Relaxed structures from a DFT study of Cu substituting for Ni at the (110) twin boundary in MnP-type NiSi

They can include metastable forms and reference structures, such as a clean host or a free molecule. Learned potentials proposed many of the starting structures, and made any amorphous part.

A slab (CuNi71Si72), relaxed in r2SCAN with the first 24 atoms held:
144
Lattice="5.5689 6.1081 0 -5.5689 6.1081 0 0 0 37.12" pbc="T T F"
Si -1.821 2.359 17.306
Si -1.821 8.467 17.306
Ni 0.339 1.717 17.931
Ni -2.386 4.613 17.909
Ni 3.183 4.613 17.909
Ni 0.339 7.825 17.931
Si 1.032 3.9 18.268
Si 1.032 10.008 18.268
Si -3.737 6.305 18.835
Si 1.832 6.305 18.835
Ni -0.304 5.476 19.248
Ni -3.089 8.527 19.225
Ni 2.48 8.527 19.225
Ni -0.304 11.584 19.248
Si -0.96 3.261 19.644
Si -0.96 9.369 19.644
Si -1.754 6.962 20.218
Si 3.815 6.962 20.218
Ni -2.452 4.786 20.535
Ni 3.117 4.786 20.535
Ni 0.395 1.574 20.56
Ni 0.395 7.682 20.56
Si -4.607 5.432 21.175
Si 0.962 5.431 21.175
Si -1.677 5.715 6.491
Si 3.891 5.716 6.491
Ni 0.268 0.666 6.888
Ni -2.466 3.628 6.943
Ni 3.103 3.628 6.942
Ni 0.268 6.775 6.888
Si 0.973 2.784 7.089
Si 0.973 8.892 7.089
Si -3.854 5.219 7.542
Si 1.715 5.219 7.543
Ni -3.097 7.356 8.021
Ni 2.472 7.356 8.02
Ni -0.346 4.449 8.071
Ni -0.346 10.557 8.071
Si -0.966 6.74 8.691
Si 4.603 6.74 8.692
Si -1.859 2.969 8.978
Si -1.859 9.078 8.978
Ni 0.361 2.301 9.464
Ni -2.452 5.244 9.476
Ni 3.118 5.244 9.476
Ni 0.361 8.409 9.464
Si 0.935 4.536 9.973
Si 0.935 10.644 9.973
Si -3.68 6.993 10.336
Si 1.889 6.993 10.336
Ni 2.45 3.13 10.918
Ni -0.332 6.241 10.872
Ni 5.237 6.241 10.873
Ni 2.45 9.238 10.918
Si -0.926 2.394 11.379
Si -0.926 8.502 11.379
Si -1.857 4.844 11.763
Si 3.712 4.844 11.763
Ni 0.348 4.104 12.251
Ni -2.438 7.095 12.316
Ni 3.131 7.095 12.316
Ni 0.348 10.212 12.25
Si -4.627 6.37 12.77
Si 0.942 6.37 12.77
Si 1.857 2.697 13.176
Si 1.857 8.805 13.176
Ni -0.328 1.974 13.664
Ni -3.115 4.958 13.698
Ni 2.454 4.958 13.698
Ni -0.328 8.082 13.664
Si -0.923 4.232 14.151
Si -0.923 10.34 14.151
Si -1.835 6.657 14.596
Si 3.734 6.657 14.596
Ni -5.215 5.936 15.037
Ni 0.354 5.936 15.037
Ni -2.43 2.811 15.074
Ni -2.43 8.919 15.075
Si 0.942 2.056 15.608
Si 0.942 8.164 15.608
Si -3.677 4.532 15.966
Si 1.892 4.532 15.966
Ni -0.319 3.791 16.38
Ni -0.319 9.899 16.38
Ni -3.121 6.759 16.513
Ni 2.448 6.759 16.513
Si -0.886 6.076 17
Si 4.683 6.076 17
Si 1.896 3.035 21.466
Si 1.895 9.144 21.466
Ni -0.343 3.724 21.956
Ni -0.344 9.833 21.955
Ni -3.105 6.861 22.113
Ni 2.463 6.862 22.11
Si -0.892 1.496 22.506
Si -0.891 7.604 22.507
Si -1.84 5.129 22.866
Si 3.729 5.13 22.866
Ni -2.436 2.902 23.43
Ni -5.216 5.884 23.408
Ni 0.353 5.883 23.41
Ni -2.435 9.011 23.428
Si 0.953 3.628 23.863
Si 0.952 9.735 23.861
Si -3.716 7.317 24.343
Si 1.85 7.316 24.34
Ni -0.334 1.938 24.757
Ni -3.116 5.061 24.795
Ni 2.453 5.061 24.798
Ni -0.334 8.043 24.759
Si -0.932 5.802 25.324
Si 4.635 5.799 25.313
Si -1.857 3.343 25.684
Si -1.859 9.447 25.681
Ni 0.348 4.085 26.118
Ni 0.347 10.19 26.113
Ni -2.437 7.201 26.241
Ni 3.133 7.203 26.23
Si 0.912 1.831 26.715
Si 0.91 7.927 26.719
Si -3.738 5.494 27.08
Si 1.841 5.495 27.087
Ni 2.441 3.251 27.596
Ni -0.315 6.203 27.619
Ni 5.246 6.21 27.593
Ni 2.43 9.356 27.593
Si -0.969 3.984 28.001
Si -0.972 10.1 27.996
Si 3.772 7.649 28.512
Si -1.787 7.651 28.523
Ni 0.316 2.356 28.91
Ni -2.426 5.461 28.903
Ni 3.155 5.464 28.913
Ni 0.31 8.488 28.928
Si -4.498 6.297 29.485
Si 1.066 6.294 29.521
Si 1.802 3.9 29.881
Si 1.788 10.017 29.857
Ni -0.268 4.659 30.019
Ni -3.195 7.897 30.162
Ni 2.372 7.904 30.166
Cu -0.36 10.851 30.188
Si -1.483 3.017 30.637
Si -1.428 9.002 30.704

A slab (CuNi71Si72), relaxed in r2SCAN with the first 24 atoms held:
144
Lattice="5.5689 6.1081 0 -5.5689 6.1081 0 0 0 37.12" pbc="T T F"
Si -1.821 2.359 17.306
Si -1.821 8.467 17.306
Ni 0.339 1.717 17.931
Ni -2.386 4.613 17.909
Ni 3.183 4.613 17.909
Ni 0.339 7.825 17.931
Si 1.032 3.9 18.268
Si 1.032 10.008 18.268
Si -3.737 6.305 18.835
Si 1.832 6.305 18.835
Ni -0.304 5.476 19.248
Ni -3.089 8.527 19.225
Ni 2.48 8.527 19.225
Ni -0.304 11.584 19.248
Si -0.96 3.261 19.644
Si -0.96 9.369 19.644
Si -1.754 6.962 20.218
Si 3.815 6.962 20.218
Ni -2.452 4.786 20.535
Ni 3.117 4.786 20.535
Ni 0.395 1.574 20.56
Ni 0.395 7.682 20.56
Si -4.607 5.432 21.175
Si 0.962 5.431 21.175
Si -1.681 5.719 6.482
Si 3.854 5.764 6.5
Ni 0.273 0.627 6.862
Cu 3.141 3.535 6.859
Ni -2.454 3.624 6.941
Ni 0.258 6.786 6.882
Si 0.89 2.752 7.109
Si 0.981 8.894 7.063
Si 1.691 5.229 7.535
Si -3.846 5.208 7.552
Ni -3.099 7.371 8.02
Ni 2.48 7.357 8.009
Ni -0.361 10.548 8.048
Ni -0.353 4.45 8.075
Si -0.967 6.731 8.691
Si 4.622 6.742 8.683
Si -1.859 2.965 8.982
Si -1.834 9.067 9.013
Ni 3.122 5.237 9.443
Ni 0.364 2.305 9.479
Ni -2.459 5.244 9.479
Ni 0.373 8.401 9.452
Si 0.946 4.537 9.97
Si 0.926 10.637 9.966
Si -3.681 6.992 10.341
Si 1.899 6.987 10.333
Ni 2.453 3.13 10.922
Ni -0.329 6.236 10.872
Ni 5.235 6.241 10.866
Ni 2.448 9.234 10.914
Si -0.931 2.395 11.386
Si -0.916 8.496 11.381
Si -1.86 4.841 11.765
Si 3.712 4.847 11.76
Ni 0.35 4.103 12.248
Ni 0.35 10.214 12.247
Ni -2.437 7.092 12.318
Ni 3.131 7.094 12.319
Si -4.629 6.37 12.77
Si 0.944 6.37 12.77
Si 1.858 2.697 13.178
Si 1.859 8.81 13.176
Ni -0.328 1.977 13.667
Ni -3.115 4.962 13.702
Ni 2.456 4.959 13.697
Ni -0.327 8.083 13.663
Si -0.921 10.341 14.149
Si -0.922 4.234 14.15
Si -1.833 6.66 14.598
Si 3.735 6.659 14.598
Ni -5.215 5.938 15.038
Ni 0.355 5.938 15.036
Ni -2.429 2.813 15.075
Ni -2.428 8.921 15.074
Si 0.944 2.058 15.61
Si 0.943 8.165 15.607
Si -3.678 4.533 15.967
Si 1.892 4.533 15.965
Ni -0.319 3.792 16.379
Ni -0.319 9.9 16.379
Ni -3.121 6.759 16.514
Ni 2.447 6.759 16.513
Si -0.886 6.076 17
Si 4.683 6.076 17
Si 1.897 3.034 21.468
Si 1.897 9.143 21.468
Ni -0.342 3.723 21.956
Ni -0.342 9.832 21.957
Ni -3.105 6.86 22.112
Ni 2.463 6.86 22.112
Si -0.892 1.494 22.507
Si -0.891 7.603 22.507
Si -1.838 5.129 22.864
Si 3.731 5.129 22.864
Ni -2.435 2.901 23.431
Ni -5.216 5.883 23.408
Ni 0.353 5.883 23.407
Ni -2.435 9.009 23.431
Si 0.954 3.627 23.864
Si 0.954 9.735 23.864
Si -3.718 7.315 24.341
Si 1.851 7.315 24.341
Ni -0.332 1.935 24.758
Ni -3.113 5.061 24.792
Ni 2.456 5.061 24.791
Ni -0.332 8.043 24.758
Si -0.926 5.798 25.323
Si 4.643 5.798 25.323
Si -1.86 3.339 25.685
Si -1.859 9.447 25.685
Ni 0.35 4.075 26.116
Ni 0.351 10.184 26.117
Ni -2.436 7.198 26.231
Ni 3.133 7.198 26.232
Si 0.909 1.816 26.721
Si 0.909 7.924 26.721
Si -3.726 5.486 27.082
Si 1.842 5.486 27.081
Ni 2.44 3.237 27.599
Ni -0.316 6.19 27.611
Ni 5.254 6.19 27.612
Ni 2.44 9.345 27.6
Si -0.97 3.974 27.994
Si -0.971 10.083 27.993
Si -1.796 7.626 28.52
Si 3.775 7.627 28.521
Ni 0.312 2.348 28.91
Ni -2.429 5.443 28.913
Ni 3.139 5.445 28.91
Ni 0.31 8.456 28.91
Si -4.502 6.294 29.513
Si 1.068 6.295 29.511
Si 1.753 3.904 29.874
Si 1.748 10.012 29.875
Ni -0.295 4.684 30.008
Ni -0.299 10.793 30.008
Ni -3.198 7.903 30.161
Ni 2.37 7.904 30.159
Si -1.514 3.048 30.622
Si -1.508 9.15 30.624

A slab (CuNi71Si72), relaxed in r2SCAN with the first 24 atoms held:
144
Lattice="5.5689 6.1081 0 -5.5689 6.1081 0 0 0 37.12" pbc="T T F"
Si -1.821 2.359 17.306
Si -1.821 8.467 17.306
Ni 0.339 1.717 17.931
Ni -2.386 4.613 17.909
Ni 3.183 4.613 17.909
Ni 0.339 7.825 17.931
Si 1.032 3.9 18.268
Si 1.032 10.008 18.268
Si -3.737 6.305 18.835
Si 1.832 6.305 18.835
Ni -0.304 5.476 19.248
Ni -3.089 8.527 19.225
Ni 2.48 8.527 19.225
Ni -0.304 11.584 19.248
Si -0.96 3.261 19.644
Si -0.96 9.369 19.644
Si -1.754 6.962 20.218
Si 3.815 6.962 20.218
Ni -2.452 4.786 20.535
Ni 3.117 4.786 20.535
Ni 0.395 1.574 20.56
Ni 0.395 7.682 20.56
Si -4.607 5.432 21.175
Si 0.962 5.431 21.175
Si -1.678 5.715 6.491
Si 3.891 5.715 6.491
Ni 0.267 0.665 6.888
Ni -2.466 3.627 6.942
Ni 3.103 3.627 6.943
Ni 0.267 6.773 6.888
Si 0.973 2.783 7.089
Si 0.972 8.891 7.089
Si -3.854 5.218 7.543
Si 1.715 5.218 7.543
Ni -3.097 7.355 8.02
Ni 2.472 7.355 8.02
Ni -0.347 4.448 8.071
Ni -0.347 10.556 8.071
Si -0.966 6.739 8.691
Si 4.603 6.739 8.691
Si -1.859 2.968 8.978
Si -1.859 9.076 8.978
Ni 0.361 2.3 9.463
Ni -2.452 5.243 9.476
Ni 3.117 5.243 9.476
Ni 0.361 8.408 9.464
Si 0.935 4.535 9.973
Si 0.935 10.643 9.973
Si -3.68 6.992 10.336
Si 1.889 6.992 10.336
Ni 2.45 3.129 10.918
Ni -0.332 6.24 10.872
Ni 5.237 6.24 10.872
Ni 2.45 9.237 10.918
Si -0.926 2.393 11.379
Si -0.926 8.501 11.379
Si -1.857 4.843 11.763
Si 3.712 4.843 11.763
Ni 0.348 4.103 12.251
Ni -2.438 7.094 12.316
Ni 3.132 7.094 12.316
Ni 0.348 10.211 12.25
Si -4.627 6.369 12.77
Si 0.942 6.369 12.77
Si 1.857 2.696 13.177
Si 1.857 8.805 13.176
Ni -0.329 1.974 13.664
Ni -3.115 4.957 13.698
Ni 2.454 4.957 13.698
Ni -0.329 8.082 13.665
Si -0.923 4.232 14.151
Si -0.923 10.34 14.151
Si -1.835 6.657 14.596
Si 3.734 6.657 14.596
Ni -5.215 5.936 15.037
Ni 0.354 5.936 15.037
Ni -2.43 2.81 15.074
Ni -2.43 8.919 15.075
Si 0.942 2.055 15.608
Si 0.942 8.164 15.608
Si -3.677 4.532 15.966
Si 1.892 4.532 15.966
Ni -0.319 3.791 16.38
Ni -0.319 9.899 16.379
Ni -3.121 6.759 16.514
Ni 2.447 6.759 16.513
Si -0.886 6.076 17
Si 4.683 6.076 16.999
Si 1.899 3.034 21.471
Si 1.894 9.145 21.464
Ni -0.339 3.722 21.959
Ni -0.345 9.833 21.953
Ni -3.103 6.86 22.117
Ni 2.462 6.861 22.105
Si -0.89 1.493 22.504
Si -0.891 7.604 22.512
Si -1.836 5.127 22.864
Si 3.726 5.129 22.866
Ni -2.435 2.898 23.424
Ni -5.211 5.886 23.404
Ni 0.35 5.879 23.415
Ni -2.434 9.011 23.436
Si 0.96 3.627 23.867
Si 0.949 9.735 23.86
Si 1.843 7.316 24.325
Si -3.704 7.313 24.358
Ni -0.323 1.934 24.754
Ni -3.113 5.059 24.787
Ni 2.455 5.06 24.805
Ni -0.342 8.044 24.766
Si -0.921 5.808 25.344
Si 4.624 5.787 25.289
Si -1.835 3.351 25.66
Si -1.874 9.441 25.716
Ni 0.374 4.094 26.125
Ni 0.328 10.176 26.111
Ni 3.131 7.206 26.202
Ni -2.436 7.194 26.276
Si 0.915 1.839 26.721
Si 0.926 7.911 26.698
Si -3.771 5.492 27.043
Si 1.898 5.479 27.137
Ni 5.2 6.213 27.543
Ni 2.446 9.358 27.543
Ni -0.278 6.188 27.634
Ni 2.452 3.228 27.661
Si -0.987 3.971 27.978
Si -0.918 10.083 28.055
Si 3.708 7.591 28.498
Si -1.712 7.668 28.558
Ni -2.457 5.504 28.829
Ni 0.266 2.307 28.917
Ni 0.406 8.431 28.873
Ni 3.164 5.362 29.049
Si -4.592 6.199 29.422
Si 1.056 6.284 29.577
Si 1.587 3.898 29.882
Si 1.894 9.976 29.853
Ni -0.425 4.727 29.991
Ni -0.184 10.625 30.125
Cu -3.265 7.788 30.205
Ni 2.411 7.851 30.224
Si -1.388 2.912 30.644
Si -1.82 9.424 30.732

A slab (CuNi71Si72), relaxed in r2SCAN with the first 24 atoms held:
144
Lattice="5.5689 6.1081 0 -5.5689 6.1081 0 0 0 37.12" pbc="T T F"
Si -1.821 2.359 17.306
Si -1.821 8.467 17.306
Ni 0.339 1.717 17.931
Ni -2.386 4.613 17.909
Ni 3.183 4.613 17.909
Ni 0.339 7.825 17.931
Si 1.032 3.9 18.268
Si 1.032 10.008 18.268
Si -3.737 6.305 18.835
Si 1.832 6.305 18.835
Ni -0.304 5.476 19.248
Ni -3.089 8.527 19.225
Ni 2.48 8.527 19.225
Ni -0.304 11.584 19.248
Si -0.96 3.261 19.644
Si -0.96 9.369 19.644
Si -1.754 6.962 20.218
Si 3.815 6.962 20.218
Ni -2.452 4.786 20.535
Ni 3.117 4.786 20.535
Ni 0.395 1.574 20.56
Ni 0.395 7.682 20.56
Si -4.607 5.432 21.175
Si 0.962 5.431 21.175
Si -1.678 5.714 6.491
Si 3.891 5.714 6.491
Ni 0.268 0.665 6.888
Ni -2.466 3.626 6.943
Ni 3.103 3.626 6.943
Ni 0.268 6.773 6.888
Si 0.973 2.782 7.089
Si 0.973 8.89 7.089
Si -3.854 5.217 7.542
Si 1.715 5.218 7.542
Ni -3.097 7.355 8.02
Ni 2.472 7.355 8.02
Ni -0.346 4.447 8.071
Ni -0.346 10.555 8.071
Si -0.966 6.739 8.691
Si 4.603 6.739 8.691
Si -1.859 2.968 8.978
Si -1.859 9.076 8.978
Ni 0.361 2.299 9.464
Ni -2.451 5.243 9.476
Ni 3.118 5.243 9.476
Ni 0.361 8.407 9.463
Si 0.935 4.535 9.973
Si 0.935 10.643 9.973
Si -3.68 6.992 10.336
Si 1.889 6.992 10.336
Ni 2.45 3.128 10.918
Ni -0.332 6.24 10.872
Ni 5.237 6.24 10.872
Ni 2.45 9.236 10.918
Si -0.926 2.393 11.379
Si -0.926 8.501 11.379
Si -1.857 4.843 11.763
Si 3.712 4.843 11.763
Ni 0.348 4.103 12.25
Ni -2.437 7.093 12.316
Ni 3.131 7.093 12.316
Ni 0.348 10.211 12.251
Si -4.627 6.369 12.77
Si 0.942 6.369 12.77
Si 1.857 2.696 13.176
Si 1.857 8.804 13.177
Ni -0.328 1.973 13.664
Ni -3.115 4.957 13.698
Ni 2.454 4.957 13.697
Ni -0.328 8.082 13.664
Si -0.923 4.231 14.151
Si -0.923 10.34 14.151
Si -1.835 6.657 14.596
Si 3.734 6.657 14.597
Ni -5.215 5.936 15.037
Ni 0.354 5.936 15.037
Ni -2.43 2.81 15.075
Ni -2.43 8.918 15.074
Si 0.942 2.056 15.608
Si 0.942 8.164 15.608
Si -3.677 4.532 15.966
Si 1.892 4.532 15.966
Ni -0.319 3.791 16.38
Ni -0.319 9.899 16.38
Ni -3.121 6.759 16.513
Ni 2.447 6.759 16.514
Si -0.886 6.076 16.999
Si 4.683 6.076 17
Si 1.895 3.037 21.465
Si 1.898 9.144 21.47
Ni -0.346 3.727 21.957
Ni -0.34 9.833 21.96
Ni -3.107 6.862 22.106
Ni 2.464 6.862 22.115
Si -0.893 1.496 22.506
Si -0.893 7.605 22.502
Si -1.843 5.132 22.87
Si 3.733 5.132 22.864
Ni -2.435 2.905 23.436
Ni -5.218 5.883 23.413
Ni 0.354 5.889 23.402
Ni -2.434 9.014 23.427
Si 0.951 3.634 23.862
Si 0.959 9.742 23.87
Si -3.718 7.316 24.323
Si 1.853 7.318 24.345
Ni -0.34 1.94 24.752
Ni -3.111 5.064 24.811
Ni 2.455 5.065 24.788
Ni -0.329 8.049 24.751
Si -0.93 5.795 25.308
Si 4.651 5.81 25.343
Si -1.865 3.337 25.702
Si -1.839 9.464 25.673
Ni 0.334 4.066 26.129
Ni 0.369 10.21 26.131
Ni -2.429 7.21 26.208
Ni 3.132 7.201 26.245
Si 0.941 1.811 26.667
Si 0.904 7.943 26.714
Si 1.81 5.497 27.049
Si -3.698 5.51 27.146
Ni 2.439 3.257 27.572
Ni -0.345 6.212 27.595
Ni 2.428 9.367 27.62
Ni 5.29 6.238 27.653
Si -0.977 4.013 28.021
Si -0.982 10.106 27.982
Si -1.847 7.62 28.494
Si 3.769 7.687 28.516
Ni 3.141 5.527 28.828
Ni 0.268 8.445 28.913
Cu 0.393 2.358 28.963
Ni -2.419 5.407 29.039
Si 1.055 6.285 29.469
Si -4.497 6.255 29.633
Si 1.98 3.959 29.946
Si 1.616 10 29.908
Ni -0.155 4.579 30.046
Ni -0.425 10.818 30.019
Ni 2.348 7.912 30.142
Ni -3.17 7.892 30.197
Si -1.707 3.26 30.671
Si -1.35 8.972 30.668

A slab (CuNi71Si72), relaxed in r2SCAN with the first 24 atoms held:
144
Lattice="5.5689 6.1081 0 -5.5689 6.1081 0 0 0 37.12" pbc="T T F"
Si -1.821 2.359 17.306
Si -1.821 8.467 17.306
Ni 0.339 1.717 17.931
Ni -2.386 4.613 17.909
Ni 3.183 4.613 17.909
Ni 0.339 7.825 17.931
Si 1.032 3.9 18.268
Si 1.032 10.008 18.268
Si -3.737 6.305 18.835
Si 1.832 6.305 18.835
Ni -0.304 5.476 19.248
Ni -3.089 8.527 19.225
Ni 2.48 8.527 19.225
Ni -0.304 11.584 19.248
Si -0.96 3.261 19.644
Si -0.96 9.369 19.644
Si -1.754 6.962 20.218
Si 3.815 6.962 20.218
Ni -2.452 4.786 20.535
Ni 3.117 4.786 20.535
Ni 0.395 1.574 20.56
Ni 0.395 7.682 20.56
Si -4.607 5.432 21.175
Si 0.962 5.431 21.175
Si -1.678 5.714 6.491
Si 3.891 5.714 6.491
Ni 0.268 0.665 6.888
Ni -2.466 3.626 6.942
Ni 3.103 3.626 6.942
Ni 0.268 6.773 6.888
Si 0.973 2.782 7.089
Si 0.972 8.89 7.089
Si -3.854 5.218 7.542
Si 1.715 5.218 7.542
Ni -3.097 7.355 8.02
Ni 2.472 7.355 8.02
Ni -0.347 4.447 8.071
Ni -0.347 10.555 8.071
Si -0.966 6.739 8.691
Si 4.603 6.739 8.691
Si -1.859 2.968 8.978
Si -1.859 9.076 8.978
Ni 0.361 2.299 9.463
Ni -2.452 5.243 9.476
Ni 3.117 5.243 9.476
Ni 0.361 8.407 9.464
Si 0.935 4.535 9.973
Si 0.935 10.643 9.973
Si -3.68 6.992 10.335
Si 1.889 6.992 10.335
Ni 2.45 3.129 10.918
Ni -0.332 6.24 10.872
Ni 5.237 6.24 10.872
Ni 2.45 9.237 10.918
Si -0.926 2.393 11.378
Si -0.926 8.501 11.379
Si -1.857 4.843 11.763
Si 3.712 4.843 11.763
Ni 0.348 4.103 12.251
Ni -2.438 7.093 12.316
Ni 3.131 7.093 12.316
Ni 0.348 10.211 12.25
Si -4.627 6.369 12.77
Si 0.942 6.369 12.77
Si 1.857 2.696 13.176
Si 1.857 8.804 13.176
Ni -0.329 1.973 13.664
Ni -3.115 4.957 13.698
Ni 2.454 4.957 13.698
Ni -0.329 8.081 13.664
Si -0.923 4.231 14.151
Si -0.923 10.34 14.151
Si -1.835 6.657 14.597
Si 3.734 6.657 14.596
Ni -5.215 5.936 15.037
Ni 0.354 5.936 15.037
Ni -2.43 2.81 15.075
Ni -2.43 8.918 15.074
Si 0.942 2.056 15.608
Si 0.942 8.164 15.608
Si -3.677 4.532 15.966
Si 1.892 4.532 15.966
Ni -0.319 3.791 16.38
Ni -0.319 9.899 16.379
Ni -3.122 6.759 16.514
Ni 2.447 6.759 16.513
Si -0.886 6.076 17
Si 4.683 6.076 16.999
Si 1.898 3.034 21.469
Si 1.895 9.144 21.462
Ni -0.341 3.724 21.956
Ni -0.345 9.834 21.954
Ni -3.105 6.861 22.116
Ni 2.463 6.861 22.11
Si -0.891 1.493 22.504
Si -0.891 7.605 22.509
Si -1.836 5.131 22.863
Si 3.728 5.13 22.864
Ni -2.434 2.903 23.421
Ni -5.215 5.884 23.412
Ni 0.352 5.883 23.411
Ni -2.436 9.011 23.436
Si 0.955 3.628 23.862
Si 0.955 9.734 23.855
Si -3.713 7.314 24.348
Si 1.847 7.32 24.335
Ni -0.329 1.933 24.753
Ni -3.11 5.061 24.789
Ni 2.454 5.063 24.794
Ni -0.337 8.046 24.762
Si -0.919 5.804 25.336
Si 4.631 5.801 25.317
Si -1.847 3.343 25.664
Si -1.868 9.45 25.702
Ni 0.36 4.079 26.118
Ni 0.345 10.194 26.101
Ni -2.435 7.198 26.245
Ni 3.127 7.196 26.225
Si 0.913 1.825 26.723
Si 0.913 7.926 26.713
Si -3.751 5.502 27.065
Si 1.853 5.481 27.101
Ni 2.448 3.258 27.633
Ni -0.291 6.199 27.637
Ni 5.225 6.199 27.618
Ni 2.434 9.372 27.556
Si -0.98 3.992 27.983
Si -0.932 10.068 28.001
Si -1.761 7.661 28.533
Si 3.757 7.683 28.466
Ni 0.29 2.338 28.902
Ni -2.437 5.489 28.867
Ni 0.359 8.451 28.9
Cu 3.189 5.447 29.09
Si -4.526 6.268 29.509
Si 1.008 6.306 29.601
Si 1.843 10 29.858
Si 1.652 3.85 29.953
Ni -0.362 4.682 30.015
Ni -0.235 10.703 30.034
Ni -3.212 7.877 30.135
Ni 2.405 7.868 30.162
Si -1.439 2.948 30.671
Si -1.609 9.21 30.68

A slab (CuNi71Si72), relaxed in r2SCAN with the first 24 atoms held:
144
Lattice="5.5689 6.1081 0 -5.5689 6.1081 0 0 0 37.12" pbc="T T F"
Si -1.821 2.359 17.306
Si -1.821 8.467 17.306
Ni 0.339 1.717 17.931
Ni -2.386 4.613 17.909
Ni 3.183 4.613 17.909
Ni 0.339 7.825 17.931
Si 1.032 3.9 18.268
Si 1.032 10.008 18.268
Si -3.737 6.305 18.835
Si 1.832 6.305 18.835
Ni -0.304 5.476 19.248
Ni -3.089 8.527 19.225
Ni 2.48 8.527 19.225
Ni -0.304 11.584 19.248
Si -0.96 3.261 19.644
Si -0.96 9.369 19.644
Si -1.754 6.962 20.218
Si 3.815 6.962 20.218
Ni -2.452 4.786 20.535
Ni 3.117 4.786 20.535
Ni 0.395 1.574 20.56
Ni 0.395 7.682 20.56
Si -4.607 5.432 21.175
Si 0.962 5.431 21.175
Si -1.595 5.597 6.409
Si 3.888 5.721 6.493
Ni 0.289 0.654 6.869
Ni -2.432 3.565 6.929
Ni 3.075 3.634 6.943
Ni 0.264 6.761 6.879
Si 0.886 2.817 7.007
Si 0.98 8.872 7.072
Si -3.822 5.174 7.479
Si 1.703 5.215 7.551
Cu -3.109 7.396 7.939
Ni 2.476 7.346 8.02
Ni -0.331 10.561 8.036
Ni -0.356 4.438 8.086
Si -0.94 6.718 8.688
Si 4.621 6.744 8.676
Si -1.867 2.965 8.995
Si -1.818 9.099 8.97
Ni 0.355 2.302 9.473
Ni 3.125 5.249 9.465
Ni -2.458 5.263 9.465
Ni 0.374 8.407 9.457
Si 0.941 10.652 9.948
Si 0.942 4.532 9.976
Si 1.891 6.989 10.338
Si -3.698 6.985 10.381
Ni 2.461 3.119 10.897
Ni -0.332 6.238 10.878
Ni 5.233 6.24 10.868
Ni 2.443 9.241 10.92
Si -0.934 2.396 11.382
Si -0.92 8.498 11.375
Si -1.862 4.844 11.766
Si 3.709 4.839 11.758
Ni 0.35 4.102 12.247
Ni 0.348 10.213 12.242
Ni -2.432 7.096 12.329
Ni 3.129 7.092 12.317
Si -4.63 6.368 12.774
Si 0.942 6.367 12.774
Si 1.86 2.702 13.171
Si 1.856 8.807 13.176
Ni -0.328 1.976 13.665
Ni -3.114 4.959 13.703
Ni 2.455 4.959 13.7
Ni -0.327 8.082 13.665
Si -0.921 10.341 14.145
Si -0.921 4.232 14.151
Si -1.832 6.656 14.602
Si 3.735 6.659 14.598
Ni -5.215 5.937 15.037
Ni 0.355 5.936 15.04
Ni -2.43 2.811 15.075
Ni -2.429 8.919 15.071
Si 0.943 2.056 15.607
Si 0.943 8.164 15.608
Si -3.677 4.532 15.967
Si 1.893 4.531 15.966
Ni -0.318 3.79 16.379
Ni -0.319 9.899 16.377
Ni -3.122 6.759 16.514
Ni 2.448 6.759 16.514
Si -0.886 6.076 17.001
Si 4.683 6.076 17
Si 1.897 3.034 21.468
Si 1.897 9.143 21.468
Ni -0.342 3.724 21.957
Ni -0.342 9.832 21.956
Ni -3.106 6.861 22.112
Ni 2.463 6.86 22.112
Si -0.892 1.495 22.507
Si -0.892 7.603 22.507
Si -1.838 5.13 22.864
Si 3.731 5.13 22.864
Ni -2.435 2.902 23.431
Ni -5.216 5.883 23.408
Ni 0.353 5.883 23.407
Ni -2.435 9.01 23.431
Si 0.954 3.628 23.864
Si 0.954 9.736 23.864
Si -3.718 7.315 24.341
Si 1.851 7.316 24.341
Ni -0.333 1.936 24.758
Ni -3.113 5.062 24.792
Ni 2.456 5.062 24.791
Ni -0.333 8.044 24.758
Si -0.927 5.799 25.323
Si 4.642 5.799 25.323
Si -1.86 3.34 25.685
Si -1.86 9.448 25.685
Ni 0.35 4.077 26.116
Ni 0.35 10.185 26.116
Ni -2.436 7.2 26.231
Ni 3.133 7.2 26.231
Si 0.909 1.817 26.721
Si 0.909 7.925 26.721
Si -3.727 5.487 27.081
Si 1.842 5.488 27.081
Ni 2.439 3.239 27.599
Ni -0.316 6.192 27.611
Ni 5.253 6.191 27.611
Ni 2.44 9.347 27.599
Si -0.971 3.976 27.994
Si -0.971 10.084 27.993
Si -1.795 7.629 28.52
Si 3.774 7.628 28.52
Ni 0.311 2.349 28.911
Ni -2.43 5.446 28.911
Ni 3.139 5.446 28.911
Ni 0.311 8.458 28.91
Si -4.501 6.296 29.512
Si 1.067 6.296 29.512
Si 1.75 3.906 29.874
Si 1.75 10.014 29.875
Ni -0.297 4.686 30.008
Ni -0.297 10.795 30.007
Ni -3.199 7.906 30.16
Ni 2.37 7.906 30.16
Si -1.511 3.046 30.622
Si -1.511 9.156 30.623
